Relaxed structures from a DFT study of one NO molecule in amorphous SiOCN with 11% H (modelled as Si40O40N18C10H14)

They can include metastable forms, forms that only their symmetry keeps from distorting, and reference structures, such as a clean host or a free molecule. Many lattices were held, and may come from another functional. Learned potentials proposed many of the starting structures, and made any amorphous part.

A cell of the film with one added NO (10 C, 14 H, 19 N, 41 O and 40 Si atoms, net moment 1 μB), relaxed in r2SCAN+rVV10:
124
Lattice="11.8071 -0.0246 -0.1788 -0.0242 11.4162 0.0065 -0.1796 0.0069 11.4107" pbc="T T T"
O 10.582 7.37 -0.128
Si 10.055 10.117 -0.092
Si 5.219 6.196 -0.024
O 5.903 7.709 -0.044
C 0.743 0.788 0.062
C 2.254 3.473 0.062
Si 9.02 7.548 0.303
Si 7.716 4.755 0.354
C 3.332 6.569 0.367
Si 10.783 3.923 0.48
H 3.846 10.584 0.569
N 1.549 9.341 0.656
C 4.288 9.594 0.661
O 4.027 1.284 0.785
N 7.243 1.133 1.082
Si 1.284 2.326 1.116
N 6.116 5.084 1.066
Si 2.964 8.406 1.145
Si 2.648 5.1 1.337
H 5.145 9.641 1.345
C 9.196 4.318 1.392
N 10.854 10.011 1.427
Si 0.697 10.662 1.385
O 11.759 3.07 1.517
O 7.235 0.165 1.733
H 9.048 3.373 1.932
N 9.182 7.692 1.997
H 9.308 5.113 2.143
Si 3.866 1.653 2.35
O 2.311 2.21 2.413
Si 5.408 4.242 2.43
O 3.87 4.751 2.387
H 0.333 5.382 2.404
H 8.336 7.844 2.542
Si 10.47 8.726 2.515
O 5.151 2.613 2.58
C 1.377 5.519 2.682
O 2.714 8.079 2.717
O 0.026 7.925 2.911
O 1.279 11.087 2.853
Si 1.44 7.256 3.318
O 3.806 0.434 3.41
H 1.591 4.79 3.474
H 8.409 1.774 3.625
N 6.382 4.432 3.8
H 6.698 5.378 4.009
O 9.911 9.248 3.951
Si 2.349 0.041 4.091
H 9.293 3.237 4.058
C 8.616 2.468 4.454
H 1.667 2.297 4.594
O 10.363 0.261 4.9
O 1.561 7.549 4.923
O 2.561 10.068 4.914
Si 7.061 3.356 4.984
C 1.691 1.39 5.212
Si 10.439 10.091 5.214
H 0.634 1.133 5.353
Si 9.553 1.457 5.683
O 6.027 2.308 5.697
Si 1.597 9.005 5.652
O 0.131 9.674 5.722
H 8.862 7.579 5.755
O 7.521 4.416 6.094
H 0.738 6.324 6.176
N 8.09 7.096 6.205
O 9.489 9.747 6.482
O 10.685 2.24 6.568
O 9.967 5.057 6.634
O 8.495 0.713 6.681
Si 8.419 5.509 6.812
Si 2.336 1.932 6.893
O 3.898 1.559 7.032
N 0.761 5.675 6.954
N 6.816 9.764 6.955
O 2.381 3.556 7.069
O 5.591 7.34 7.143
O 2.07 8.7 7.144
Si 5.45 1.957 7.178
Si 7.045 8.058 7.176
Si 8.317 10.613 7.22
O 3.579 5.891 7.266
Si 2.216 5.078 7.592
Si 11.214 5.162 7.667
O 4.059 10.287 7.773
O 6.068 0.642 7.899
Si 11.513 2.13 7.969
N 1.219 1.321 8.121
O 5.814 3.199 8.149
Si 5.637 10.504 8.064
Si 4.601 6.691 8.264
O 7.994 5.371 8.366
Si 2.875 9.34 8.38
N -0.032 3.753 8.736
O 10.682 6.238 8.79
N 7.579 7.908 8.828
O 8.479 10.503 8.833
O 10.667 1.166 8.968
N 2.102 5.299 9.317
C 3.695 7.984 9.302
N 1.771 10.21 9.411
Si 7.314 6.359 9.46
Si 1.638 0.502 9.642
Si 5.845 3.895 9.602
C 5.524 5.713 9.584
Si 7.623 9.387 9.682
N 5.959 9.908 9.671
O 3.09 1.219 9.847
Si 0.998 4.252 10.132
Si 2.439 6.821 10.086
N 0.884 7.571 10.113
O 11.054 9.789 10.198
Si 11.313 6.561 10.251
O 4.734 3.15 10.509
O 7.223 3.739 10.508
Si 0.775 9.234 10.456
Si 10.642 1.248 10.589
Si 4.868 8.888 10.553
O 10.164 2.767 10.851
Si 3.47 2.317 10.971
N 8.002 6.254 11.025
O 9.483 0.264 11.13
N 8.477 9.146 11.131
N -0.172 5.072 11.18

A cell of the film with one added NO (10 C, 14 H, 19 N, 41 O and 40 Si atoms, net moment 1 μB), relaxed in r2SCAN+rVV10:
124
Lattice="11.8071 -0.0246 -0.1788 -0.0242 11.4162 0.0065 -0.1796 0.0069 11.4107" pbc="T T T"
O 10.581 7.373 -0.132
Si 10.053 10.119 -0.1
Si 5.218 6.2 -0.03
O 5.9 7.712 -0.05
C 0.743 0.793 0.057
C 2.255 3.479 0.06
Si 9.019 7.553 0.298
N 7.004 0.854 0.351
Si 7.713 4.76 0.355
C 3.33 6.575 0.36
Si 10.781 3.929 0.474
N 1.548 9.347 0.65
H 3.846 10.591 0.559
C 4.289 9.601 0.652
O 4.044 1.3 0.788
Si 1.281 2.332 1.111
N 6.112 5.089 1.065
Si 2.965 8.412 1.139
O 7.349 1.539 1.23
Si 2.647 5.11 1.334
H 5.147 9.649 1.334
C 9.201 4.339 1.39
N 10.852 10.016 1.42
Si 0.695 10.666 1.38
O 11.757 3.076 1.511
H 9.062 3.412 1.959
N 9.182 7.699 1.991
H 9.32 5.155 2.117
Si 3.863 1.662 2.355
O 2.305 2.21 2.409
Si 5.402 4.255 2.436
O 3.867 4.775 2.391
H 0.327 5.398 2.388
H 8.336 7.846 2.539
Si 10.468 8.733 2.51
O 5.128 2.633 2.608
C 1.369 5.528 2.672
O 2.713 8.085 2.711
O 0.026 7.936 2.911
O 1.275 11.088 2.85
Si 1.439 7.262 3.312
O 3.801 0.433 3.405
H 1.576 4.796 3.464
H 8.407 1.78 3.623
N 6.388 4.443 3.798
O 9.904 9.258 3.944
H 6.716 5.387 4.003
Si 2.345 0.041 4.087
H 9.294 3.241 4.054
C 8.617 2.473 4.452
H 1.661 2.297 4.591
O 10.365 0.266 4.897
O 1.564 7.549 4.917
O 2.559 10.069 4.91
Si 7.061 3.361 4.981
C 1.69 1.39 5.21
Si 10.437 10.095 5.209
H 0.634 1.132 5.355
Si 1.594 9.006 5.647
Si 9.554 1.463 5.68
O 6.025 2.313 5.692
O 0.128 9.672 5.713
H 8.865 7.578 5.751
O 7.521 4.416 6.095
H 0.737 6.325 6.168
N 8.09 7.096 6.199
O 9.489 9.751 6.478
O 10.688 2.244 6.564
O 9.968 5.059 6.629
O 8.496 0.717 6.677
Si 8.42 5.511 6.809
Si 2.337 1.936 6.889
N 0.761 5.68 6.949
N 6.817 9.765 6.944
O 3.898 1.565 7.031
O 2.38 3.561 7.061
O 5.592 7.344 7.138
O 2.064 8.701 7.14
Si 5.452 1.959 7.173
Si 7.046 8.06 7.169
Si 8.315 10.617 7.213
O 3.58 5.893 7.26
Si 2.217 5.082 7.586
Si 11.215 5.166 7.662
O 4.056 10.288 7.76
O 6.067 0.64 7.888
Si 11.515 2.135 7.965
N 1.222 1.328 8.12
O 5.818 3.199 8.146
Si 5.635 10.502 8.051
Si 4.601 6.695 8.257
O 7.997 5.373 8.364
Si 2.873 9.343 8.373
N -0.031 3.758 8.732
O 10.681 6.243 8.784
N 7.585 7.91 8.82
O 8.476 10.508 8.827
O 10.667 1.172 8.963
N 2.103 5.303 9.311
C 3.693 7.987 9.294
N 1.771 10.215 9.406
Si 7.316 6.363 9.455
Si 1.639 0.507 9.64
Si 5.846 3.901 9.596
C 5.524 5.717 9.577
Si 7.62 9.389 9.674
N 5.954 9.9 9.652
O 3.092 1.22 9.852
Si 1 4.256 10.127
Si 2.438 6.825 10.08
N 0.883 7.576 10.107
Si 11.312 6.566 10.245
O 11.054 9.792 10.191
Si 0.775 9.238 10.45
O 4.733 3.159 10.503
O 7.224 3.748 10.503
Si 4.866 8.89 10.543
Si 10.643 1.253 10.584
O 10.157 2.77 10.851
Si 3.471 2.325 10.97
N 7.999 6.259 11.022
O 9.485 0.267 11.121
N 8.476 9.149 11.123
N -0.172 5.076 11.172

A cell of the film with one added NO (10 C, 14 H, 19 N, 41 O and 40 Si atoms, net moment 1 μB), relaxed in r2SCAN+rVV10:
124
Lattice="11.8071 -0.0246 -0.1788 -0.0242 11.4162 0.0065 -0.1796 0.0069 11.4107" pbc="T T T"
O 10.581 7.381 -0.139
O 5.903 7.717 -0.056
Si 10.054 10.127 -0.103
Si 5.219 6.205 -0.035
C 0.744 0.8 0.053
C 2.254 3.485 0.052
Si 7.715 4.763 0.345
Si 9.019 7.558 0.293
C 3.332 6.579 0.357
Si 10.782 3.935 0.471
N 1.549 9.352 0.646
H 3.854 10.594 0.565
C 4.291 9.602 0.653
O 4.017 1.296 0.778
O 6.898 0.355 0.916
Si 1.283 2.338 1.107
N 6.116 5.093 1.056
Si 2.964 8.416 1.135
N 7.414 1.337 1.27
Si 2.649 5.111 1.327
H 5.147 9.639 1.338
C 9.199 4.338 1.384
N 10.854 10.022 1.416
Si 0.696 10.673 1.376
O 11.759 3.083 1.507
H 9.057 3.403 1.942
N 9.182 7.705 1.986
H 9.313 5.146 2.119
Si 3.862 1.666 2.343
O 2.308 2.223 2.407
Si 5.408 4.251 2.42
O 3.87 4.762 2.378
H 0.332 5.401 2.385
H 8.337 7.852 2.534
Si 10.47 8.738 2.505
O 5.148 2.623 2.575
C 1.374 5.532 2.669
O 2.714 8.089 2.707
O 1.278 11.097 2.844
O 0.027 7.939 2.906
Si 1.44 7.267 3.308
O 3.803 0.445 3.401
H 1.581 4.8 3.461
H 8.419 1.803 3.612
N 6.385 4.441 3.788
O 9.906 9.263 3.939
H 6.705 5.387 3.993
Si 2.346 0.05 4.082
H 9.299 3.26 4.063
C 8.622 2.487 4.451
H 1.659 2.305 4.585
O 10.364 0.272 4.892
O 1.564 7.557 4.913
O 2.56 10.077 4.905
Si 7.062 3.369 4.976
C 1.688 1.398 5.204
Si 10.438 10.102 5.203
H 0.632 1.139 5.348
Si 1.596 9.014 5.642
Si 9.554 1.47 5.676
O 6.029 2.318 5.687
O 0.129 9.68 5.709
H 8.866 7.591 5.752
O 7.513 4.431 6.088
H 0.737 6.333 6.165
N 8.091 7.107 6.195
O 9.489 9.757 6.472
O 10.688 2.25 6.56
O 9.965 5.065 6.624
O 8.496 0.724 6.672
Si 8.418 5.52 6.804
Si 2.336 1.942 6.883
N 0.76 5.683 6.942
N 6.815 9.774 6.943
O 3.898 1.569 7.019
O 2.382 3.566 7.06
O 5.591 7.35 7.133
O 2.067 8.71 7.135
Si 5.45 1.966 7.166
Si 7.044 8.068 7.165
Si 8.316 10.624 7.208
O 3.578 5.901 7.256
Si 2.216 5.088 7.582
Si 11.214 5.171 7.656
O 4.058 10.296 7.761
O 6.067 0.651 7.888
Si 11.514 2.14 7.961
N 1.22 1.332 8.113
O 5.812 3.208 8.139
Si 5.636 10.513 8.051
Si 4.6 6.701 8.253
O 7.995 5.381 8.358
Si 2.874 9.35 8.37
N -0.031 3.764 8.727
O 10.682 6.249 8.778
N 7.579 7.917 8.817
O 8.478 10.513 8.822
O 10.667 1.177 8.96
N 2.101 5.31 9.307
C 3.695 7.994 9.291
N 1.772 10.221 9.402
Si 7.314 6.369 9.45
Si 1.639 0.513 9.633
Si 5.844 3.905 9.592
C 5.523 5.722 9.573
Si 7.622 9.396 9.67
N 5.958 9.915 9.657
O 3.09 1.23 9.836
Si 0.998 4.263 10.122
Si 2.438 6.831 10.076
N 0.884 7.582 10.103
Si 11.312 6.572 10.239
O 11.055 9.8 10.188
Si 0.775 9.245 10.446
O 4.738 3.155 10.501
O 7.225 3.75 10.494
Si 4.868 8.898 10.542
Si 10.644 1.259 10.581
O 10.161 2.777 10.845
Si 3.468 2.329 10.961
N 8.001 6.264 11.016
O 9.484 0.275 11.119
N 8.477 9.156 11.119
N -0.173 5.083 11.168

A cell of the film with one added NO (10 C, 14 H, 19 N, 41 O and 40 Si atoms, net moment 1 μB), relaxed in r2SCAN+rVV10:
124
Lattice="11.8071 -0.0246 -0.1788 -0.0242 11.4162 0.0065 -0.1796 0.0069 11.4107" pbc="T T T"
O 10.6 7.4 -0.14
Si 10.064 10.137 -0.12
C 2.285 3.511 0.044
Si 5.233 6.222 -0.02
O 5.918 7.733 -0.04
C 0.749 0.825 0.063
Si 9.043 7.57 0.31
Si 10.801 3.987 0.449
Si 7.727 4.785 0.367
C 3.347 6.6 0.362
N 1.566 9.366 0.638
H 3.865 10.613 0.561
C 4.305 9.623 0.658
O 4.02 1.299 0.782
Si 1.307 2.378 1.101
N 6.128 5.114 1.078
Si 2.982 8.437 1.137
Si 2.666 5.136 1.333
H 5.16 9.669 1.344
C 9.22 4.361 1.392
N 10.873 10.037 1.403
Si 0.724 10.689 1.366
O 0.023 3.235 1.646
H 9.089 3.416 1.938
N 9.22 7.717 2.003
H 9.335 5.157 2.14
N 10.105 1.032 2.256
Si 3.873 1.675 2.348
H 0.343 5.48 2.337
O 2.318 2.239 2.409
Si 5.414 4.265 2.437
O 3.878 4.787 2.394
Si 10.491 8.771 2.519
O 5.154 2.639 2.572
H 8.377 7.843 2.559
C 1.38 5.575 2.652
O 2.737 8.122 2.711
O 1.306 11.083 2.841
O 10.971 1.411 2.941
O 0.057 7.995 2.946
Si 1.469 7.297 3.316
O 3.809 0.46 3.414
H 1.54 4.828 3.44
H 8.345 1.746 3.71
N 6.393 4.446 3.808
O 9.918 9.33 3.937
H 6.708 5.392 4.019
Si 2.352 0.061 4.09
H 9.27 3.201 4.066
C 8.592 2.46 4.51
H 1.64 2.314 4.588
O 1.616 7.552 4.922
O 2.542 10.095 4.931
Si 7.051 3.378 5.012
O 10.399 0.248 5.071
C 1.688 1.409 5.209
Si 10.442 10.071 5.267
H 0.638 1.137 5.371
Si 9.549 1.474 5.749
O 6.008 2.334 5.713
Si 1.611 9.002 5.665
H 8.898 7.604 5.827
O 0.119 9.602 5.761
O 7.501 4.447 6.117
H 0.751 6.342 6.153
N 8.095 7.114 6.21
O 9.461 9.705 6.503
O 10.671 2.307 6.592
O 9.969 5.083 6.626
O 8.491 0.721 6.735
Si 8.421 5.53 6.823
Si 2.339 1.96 6.885
N 0.771 5.702 6.938
O 3.895 1.579 7.048
N 6.811 9.781 6.964
O 2.389 3.585 7.052
O 5.602 7.349 7.139
Si 5.445 1.978 7.195
Si 7.048 8.075 7.181
O 2.099 8.701 7.151
Si 8.316 10.612 7.237
O 3.594 5.913 7.259
Si 2.228 5.106 7.578
Si 11.223 5.197 7.652
O 4.07 10.312 7.771
O 6.067 0.666 7.915
Si 11.522 2.176 7.975
N 1.223 1.359 8.117
Si 5.644 10.527 8.072
O 5.821 3.22 8.162
Si 4.613 6.707 8.264
O 8.018 5.386 8.384
Si 2.893 9.363 8.381
N -0.015 3.797 8.732
O 10.69 6.292 8.759
N 7.58 7.924 8.833
O 8.488 10.503 8.844
O 10.679 1.211 8.97
N 2.123 5.333 9.303
C 3.716 8.009 9.302
N 1.785 10.244 9.399
Si 7.327 6.377 9.469
Si 1.647 0.537 9.633
Si 5.863 3.914 9.616
C 5.537 5.73 9.591
Si 7.626 9.399 9.694
N 5.968 9.932 9.678
O 3.1 1.25 9.838
Si 1.021 4.291 10.12
Si 2.457 6.85 10.079
N 0.904 7.604 10.091
Si 11.325 6.607 10.219
O 11.07 9.806 10.179
Si 0.793 9.263 10.438
O 4.77 3.155 10.527
O 7.242 3.762 10.524
Si 10.641 1.276 10.591
Si 4.882 8.91 10.555
O 10.166 2.793 10.87
Si 3.487 2.341 10.968
N 8.016 6.28 11.035
O 9.478 0.267 11.065
N -0.159 5.121 11.14
N 8.488 9.16 11.137

A cell of the film with one added NO (10 C, 14 H, 19 N, 41 O and 40 Si atoms, net moment 1 μB), relaxed in r2SCAN+rVV10:
124
Lattice="11.8071 -0.0246 -0.1788 -0.0242 11.4162 0.0065 -0.1796 0.0069 11.4107" pbc="T T T"
O 10.595 7.352 -0.126
O 5.917 7.692 -0.07
Si 10.056 10.098 -0.11
C 0.742 0.772 0.042
C 2.259 3.457 0.04
Si 5.229 6.182 -0.046
Si 7.719 4.736 0.331
C 3.351 6.557 0.34
Si 9.028 7.525 0.289
Si 10.787 3.906 0.461
H 3.86 10.571 0.533
N 1.558 9.329 0.633
C 4.301 9.581 0.63
O 4.026 1.259 0.754
N 6.125 5.071 1.048
Si 1.291 2.31 1.097
Si 2.977 8.398 1.119
Si 2.672 5.089 1.301
H 5.156 9.629 1.316
C 9.194 4.293 1.367
N 10.859 9.991 1.407
Si 0.7 10.645 1.366
O 11.767 3.06 1.502
H 9.048 3.341 1.896
N 9.192 7.667 1.982
H 9.294 5.079 2.127
Si 3.878 1.629 2.321
H 0.364 5.432 2.286
O 2.322 2.19 2.389
Si 5.415 4.219 2.407
O 3.879 4.73 2.364
O 5.162 2.59 2.547
H 8.35 7.808 2.536
Si 10.478 8.708 2.498
C 1.396 5.532 2.609
O 2.732 8.08 2.693
O 1.284 11.069 2.834
O 0.042 7.925 2.908
Si 1.46 7.249 3.288
O 3.813 0.408 3.38
H 1.563 4.786 3.396
H 8.203 1.517 3.721
H 9.167 2.98 3.821
N 6.384 4.404 3.783
O 9.907 9.237 3.928
H 6.708 5.346 3.998
Si 2.359 0.015 4.069
O 10.796 4.789 4.115
N 11.422 3.817 4.266
C 8.523 2.319 4.406
H 1.754 2.28 4.57
O 10.393 0.233 4.905
O 1.594 7.512 4.897
O 2.569 10.039 4.889
Si 7.041 3.305 4.957
C 1.717 1.373 5.185
Si 10.452 10.059 5.199
H 0.644 1.168 5.285
Si 1.612 8.97 5.626
Si 9.544 1.42 5.661
O 5.982 2.294 5.684
H 8.842 7.525 5.702
O 0.14 9.621 5.693
O 7.567 4.347 6.055
H 0.726 6.305 6.161
N 8.078 7.053 6.177
O 9.5 9.708 6.464
O 10.653 2.236 6.552
O 8.501 0.674 6.67
O 9.967 5.041 6.653
Si 8.412 5.47 6.791
Si 2.326 1.912 6.876
N 6.824 9.734 6.93
O 2.363 3.54 7.04
N 0.755 5.67 6.951
O 3.883 1.54 7.052
O 5.59 7.317 7.123
O 2.08 8.673 7.121
Si 5.436 1.935 7.171
O 3.581 5.864 7.248
Si 7.047 8.028 7.152
Si 8.329 10.574 7.201
Si 2.213 5.059 7.573
Si 11.214 5.157 7.675
O 4.067 10.262 7.747
O 6.069 0.618 7.874
Si 11.495 2.118 7.949
Si 5.646 10.478 8.036
N 1.2 1.305 8.097
O 5.818 3.178 8.134
Si 4.602 6.669 8.244
O 7.968 5.336 8.339
Si 2.88 9.321 8.356
N -0.035 3.738 8.725
O 10.676 6.233 8.791
N 7.588 7.879 8.801
O 8.492 10.469 8.813
O 10.654 1.152 8.95
N 2.103 5.281 9.299
C 3.7 7.966 9.279
Si 7.316 6.336 9.438
N 1.772 10.193 9.383
Si 1.629 0.486 9.616
Si 5.845 3.875 9.586
C 5.526 5.692 9.567
N 5.969 9.883 9.642
Si 7.631 9.357 9.66
O 3.079 1.206 9.818
Si 1.002 4.233 10.115
Si 2.447 6.803 10.066
N 0.892 7.554 10.101
Si 11.321 6.548 10.246
O 11.058 9.769 10.18
Si 0.78 9.219 10.434
O 4.733 3.131 10.488
O 7.222 3.711 10.494
Si 4.877 8.868 10.526
Si 10.637 1.227 10.573
O 10.168 2.748 10.837
Si 3.468 2.297 10.946
N 8.014 6.231 10.999
O 9.48 0.243 11.114
N 8.483 9.118 11.111
N -0.168 5.053 11.162

A cell of the film with one added NO (10 C, 14 H, 19 N, 41 O and 40 Si atoms, net moment 1 μB), relaxed in r2SCAN+rVV10:
124
Lattice="11.2097 -0.1051 0.1623 -0.1026 11.5566 -0.0833 0.1609 -0.0828 11.475" pbc="T T T"
H 6.255 1.82 0.177
Si 4.421 4.363 0.154
Si 5.146 7.072 0.186
O -0.005 1.267 0.347
C 6.147 0.739 0.365
Si 0.538 9.835 0.447
O 10.27 9.06 0.454
Si 3.447 9.276 0.49
Si 8.221 7.213 0.603
N 1.834 8.722 0.624
C 6.688 6.17 0.741
Si 7.917 0.333 0.95
Si 4.34 0.584 0.957
H 0.297 3.73 1.04
O 4.494 8.204 1.134
O 8.804 1.681 1.311
O 3.829 10.631 1.324
H 1.677 8.161 1.464
Si 10.392 1.684 1.786
N 0.033 3.254 1.899
N 4.843 4.257 1.896
O 0.502 10.418 1.997
O 8.858 7.204 2.063
O 4.064 1.7 2.172
O 7.778 10.94 2.2
Si 6.147 5.358 2.292
N 7.619 4.644 2.845
Si 4.49 3.027 3.105
Si 8.75 5.953 3.081
N 10.487 0.741 3.204
O 10.16 5.25 3.185
Si 11.182 4.045 3.48
O 5.793 6.481 3.451
Si 10.873 10.708 3.485
O 6.87 8.915 3.571
Si 7.897 10.171 3.618
O 5.944 2.798 3.841
O 8.397 2.078 3.946
O 1.146 5.068 3.942
H 0.767 7.962 3.888
N 9.542 9.63 3.881
Si 7.443 3.385 4.008
N 3.339 9.194 4.247
Si 6.681 7.513 4.371
Si 9.857 1.636 4.495
H 2.369 3.011 4.528
O 3.758 10.243 4.526
O 10.757 2.981 4.641
C 8.425 6.872 4.585
C 3.408 3.307 4.735
O 0.565 10.929 4.734
C 0.272 7.724 4.84
Si 9.678 8.228 4.94
O 7.415 11.046 4.93
H 3.81 2.447 5.303
Si 0.603 5.931 5.27
N 7.885 4.063 5.511
H 0.762 8.367 5.587
O 5.879 7.82 5.741
Si 8.703 5.562 5.791
N 9.795 0.635 5.876
O 4.109 5.98 6.014
Si 3.184 4.64 6.183
N 10.364 5.262 6.196
Si 8.202 0.209 6.31
O 1.742 5.442 6.32
Si 11.288 -0.098 6.383
O 9.168 8.672 6.44
O 7.403 1.592 6.653
O 0.822 1.305 6.839
Si 4.841 7.196 6.817
Si 7.773 3.155 6.958
O 7.943 6.136 7.072
O 0.053 10.444 7.323
O 8.252 10.825 7.539
O 3.336 3.857 7.646
O 4.12 8.448 7.56
H 3.269 11.338 7.596
Si 10.507 4.496 7.73
H 1.584 7.652 7.82
Si 8.624 9.257 7.845
N 9.196 3.397 7.912
N 6.566 3.893 7.938
O 0.562 3.664 7.98
O 5.507 6.373 8.026
Si 6.886 5.571 8.14
Si 0.615 2.066 8.281
O 7.185 8.738 8.448
N 3.154 10.879 8.493
C 1.641 8.323 8.683
Si 0.295 9.578 8.744
O 10.558 5.727 8.824
Si 3.278 9.196 8.759
O 4.772 2.124 9.008
Si 3.319 2.925 9.014
N 2.074 1.728 9.077
C 9.801 8.711 9.201
Si 6.164 2.895 9.273
O 7.514 1.942 9.44
N 10.422 1.55 9.465
Si 9.022 2.626 9.474
C 7.755 6.196 9.579
Si 9.544 6.74 9.575
H 1.497 7.703 9.581
Si 2.497 0.226 9.847
Si 7.039 7.872 9.807
O 5.514 7.724 10.236
C 0.772 10.767 10.214
O 3.723 9.391 10.349
N 6.006 3.912 10.65
Si 10.684 0.349 10.702
H 6.272 0.225 10.824
C 3.101 3.614 10.762
N 8.814 3.789 10.766
H 2.404 4.462 10.769
Si 7.423 4.892 10.872
Si 9.268 9.435 10.856
O 3.449 0.673 11.142
H 9.667 4.27 11.054
N 9.061 11.131 11.075
O 9.691 6.523 11.216
N 7.864 8.54 11.232
H 2.603 2.777 11.254
O 4.189 5.859 11.46

A cell of the film with one added NO (10 C, 14 H, 19 N, 41 O and 40 Si atoms, net moment 1 μB), relaxed in r2SCAN+rVV10:
124
Lattice="11.2097 -0.1051 0.1623 -0.1026 11.5566 -0.0833 0.1609 -0.0828 11.475" pbc="T T T"
Si 4.421 4.357 0.149
H 6.251 1.812 0.174
Si 5.144 7.066 0.181
O -0.005 1.262 0.342
C 6.145 0.731 0.362
O 10.269 9.057 0.45
Si 0.537 9.832 0.441
Si 3.446 9.272 0.485
Si 8.22 7.208 0.599
N 1.832 8.716 0.613
C 6.686 6.165 0.737
Si 7.916 0.327 0.945
Si 4.338 0.576 0.954
H 0.302 3.725 1.035
O 4.49 8.198 1.128
O 8.803 1.677 1.306
O 3.822 10.624 1.325
H 1.669 8.137 1.439
Si 10.391 1.681 1.779
N 0.033 3.25 1.893
N 4.843 4.25 1.892
O 0.505 10.414 1.992
O 8.856 7.2 2.059
O 4.062 1.694 2.166
O 7.779 10.935 2.195
Si 6.146 5.352 2.288
N 7.618 4.639 2.841
Si 4.489 3.021 3.101
Si 8.749 5.949 3.077
N 10.486 0.736 3.197
O 10.161 5.246 3.178
O 5.792 6.475 3.447
Si 11.181 4.04 3.474
Si 10.873 10.704 3.478
O 6.872 8.91 3.567
Si 7.898 10.166 3.613
O 5.944 2.791 3.837
O 8.396 2.072 3.942
O 1.145 5.064 3.936
H 0.772 7.963 3.887
N 9.544 9.626 3.876
Si 7.443 3.379 4.003
Si 6.679 7.509 4.366
Si 9.857 1.631 4.489
H 2.368 3.009 4.522
O 3.534 9.503 4.481
O 10.756 2.976 4.635
C 8.425 6.867 4.581
C 3.407 3.303 4.73
O 0.567 10.927 4.726
C 0.275 7.721 4.837
Si 9.679 8.223 4.935
N 3.595 10.59 4.892
O 7.416 11.04 4.927
H 3.805 2.441 5.297
Si 0.604 5.926 5.265
N 7.885 4.058 5.506
H 0.762 8.364 5.587
O 5.883 7.814 5.741
Si 8.702 5.558 5.786
N 9.796 0.63 5.87
O 4.108 5.978 6.009
Si 3.185 4.635 6.179
N 10.365 5.258 6.191
Si 8.203 0.203 6.305
O 1.742 5.437 6.316
Si 11.29 -0.102 6.377
O 9.169 8.667 6.435
O 7.405 1.587 6.648
O 0.822 1.301 6.833
Si 4.844 7.189 6.815
Si 7.774 3.149 6.954
O 7.944 6.13 7.069
O 0.056 10.44 7.317
O 8.253 10.819 7.534
O 3.337 3.853 7.641
O 4.121 8.441 7.557
H 3.234 11.319 7.576
Si 10.508 4.491 7.726
H 1.585 7.646 7.816
Si 8.625 9.251 7.84
N 9.197 3.392 7.908
N 6.567 3.887 7.934
O 0.563 3.66 7.975
O 5.507 6.364 8.023
Si 6.887 5.564 8.137
Si 0.616 2.062 8.276
O 7.185 8.732 8.443
N 3.156 10.875 8.485
C 1.642 8.318 8.679
Si 0.295 9.573 8.738
O 10.559 5.723 8.82
Si 3.278 9.192 8.755
O 4.773 2.118 9.005
Si 3.32 2.918 9.008
N 2.074 1.722 9.072
C 9.801 8.706 9.196
Si 6.165 2.889 9.269
O 7.515 1.937 9.437
N 10.422 1.546 9.459
Si 9.022 2.622 9.47
C 7.756 6.191 9.575
Si 9.545 6.735 9.571
H 1.497 7.699 9.577
Si 2.499 0.22 9.84
Si 7.038 7.867 9.803
O 5.513 7.718 10.232
C 0.771 10.762 10.209
O 3.725 9.391 10.345
N 6.006 3.907 10.646
Si 10.684 0.345 10.696
H 6.27 0.217 10.821
C 3.102 3.607 10.757
N 8.815 3.784 10.761
H 2.404 4.454 10.764
Si 7.423 4.886 10.868
Si 9.267 9.431 10.851
H 9.667 4.266 11.049
O 3.45 0.665 11.136
N 9.06 11.127 11.07
H 2.604 2.769 11.248
O 9.691 6.519 11.212
N 7.863 8.535 11.227
O 4.188 5.853 11.456
